Relaxed structures: Fm-3m Al(111) on R-3m Al4C3(0001)

4 cells of Al(111) on 3 of Al4C3(0001), with [1-10] along [10-10]; the film is strained by +2.5% and +2.5% in the plane and −1.8% along its normal. The learned potential PET-MAD placed the film on the substrate, for up to three pairs of terminations. DFT then relaxed up to 6 Å on each side of the interface, with the rest of the substrate held and the rest of the film rigid, and the same atoms of each slab alone.

The interface (Al60C27), relaxed in r2SCAN+rVV10:
87
Lattice="0 5.7685 0 -4.9956 -2.8842 0 0 0 50.4" pbc="T T F"
Al -3.332 1.918 6.702
Al -0.002 1.918 6.702
Al -1.667 4.802 6.702
C -3.332 -0.005 6.939
C -1.667 2.879 6.939
C -0.002 5.763 6.939
Al -3.329 -0.004 8.881
Al -4.994 2.881 8.881
Al -1.663 2.881 8.881
C -3.33 1.919 9.888
C 0 1.919 9.888
C -1.665 4.804 9.888
Al -4.994 0.957 10.869
Al -1.664 0.957 10.869
Al -3.329 3.841 10.869
C -3.33 -1.923 12.778
C -1.665 0.961 12.778
C 0 3.846 12.778
Al -1.665 -0.961 13.115
Al -3.33 1.923 13.115
Al 0 1.923 13.115
Al -3.33 -1.923 14.934
Al -1.665 0.961 14.934
Al 0 3.846 14.934
C -1.665 -0.961 15.271
C -3.33 1.923 15.271
C 0 1.923 15.271
Al -1.665 -0.961 17.183
Al -3.33 1.923 17.183
Al 0 1.923 17.183
C -3.33 -1.923 18.174
C -1.665 0.961 18.174
C 0 3.846 18.174
Al -3.33 0 19.166
Al 0 0 19.166
Al -1.665 2.884 19.166
C -3.33 0 21.078
C 0 0 21.078
C -1.665 2.884 21.078
Al -3.33 -1.923 21.415
Al -1.665 0.961 21.415
Al 0 3.846 21.415
Al -3.33 0 23.233
Al 0 0 23.233
Al -1.665 2.884 23.233
C -3.33 -1.923 23.571
C -1.665 0.961 23.571
C 0 3.846 23.571
Al -4.963 0.985 25.483
Al -1.701 0.983 25.483
Al -3.33 3.809 25.483
C -3.332 0.028 26.477
C -4.976 2.875 26.477
C -1.688 2.877 26.478
Al -1.667 -0.956 27.43
Al -0.002 1.927 27.423
Al -3.333 1.928 27.564
C -1.669 -0.954 29.332
C -0.004 1.929 29.319
C -3.334 1.93 29.586
Al -3.338 -0.078 29.734
Al -0.074 0.052 29.734
Al -1.594 2.931 29.731
Al -3.331 1.93 31.699
Al -3.311 -0.887 32.475
Al -0.772 0.437 32.486
Al -0.883 3.329 32.473
Al -4.983 -0.974 34.688
Al -2.48 0.505 34.698
Al -4.944 1.895 34.696
Al -2.514 3.345 34.713
Al -4.14 0.477 36.986
Al -1.642 1.919 36.986
Al -4.14 3.361 36.986
Al -1.642 4.803 36.986
Al -3.307 -0.965 39.24
Al -0.809 0.477 39.24
Al -3.307 1.919 39.24
Al -0.809 3.361 39.24
Al -4.971 -0.966 41.49
Al -2.473 0.476 41.49
Al -4.971 1.918 41.49
Al -2.473 3.36 41.49
Al -4.143 0.481 43.773
Al -1.645 1.923 43.773
Al -4.143 3.365 43.773
Al -1.645 4.807 43.773

The strained slab of Fm-3m Al(111) alone (Al24), relaxed in r2SCAN+rVV10:
24
Lattice="0 5.7685 0 -4.9956 -2.8842 0 0 0 25.6" pbc="T T F"
Al -3.316 -0.942 7.096
Al -0.818 0.5 7.097
Al -3.315 1.942 7.097
Al -0.818 3.384 7.096
Al -4.986 -0.95 9.39
Al -2.488 0.491 9.39
Al -4.986 1.934 9.39
Al -2.488 3.376 9.39
Al -4.155 -2.389 11.672
Al -1.658 -0.947 11.672
Al -4.155 0.495 11.672
Al -1.658 1.937 11.672
Al -3.323 -0.947 13.927
Al -0.825 0.495 13.927
Al -3.323 1.937 13.927
Al -0.825 3.379 13.927
Al -4.987 -0.948 16.177
Al -2.489 0.494 16.177
Al -4.987 1.936 16.177
Al -2.489 3.378 16.177
Al -4.159 -2.385 18.46
Al -1.661 -0.943 18.46
Al -4.159 0.499 18.46
Al -1.661 1.941 18.46
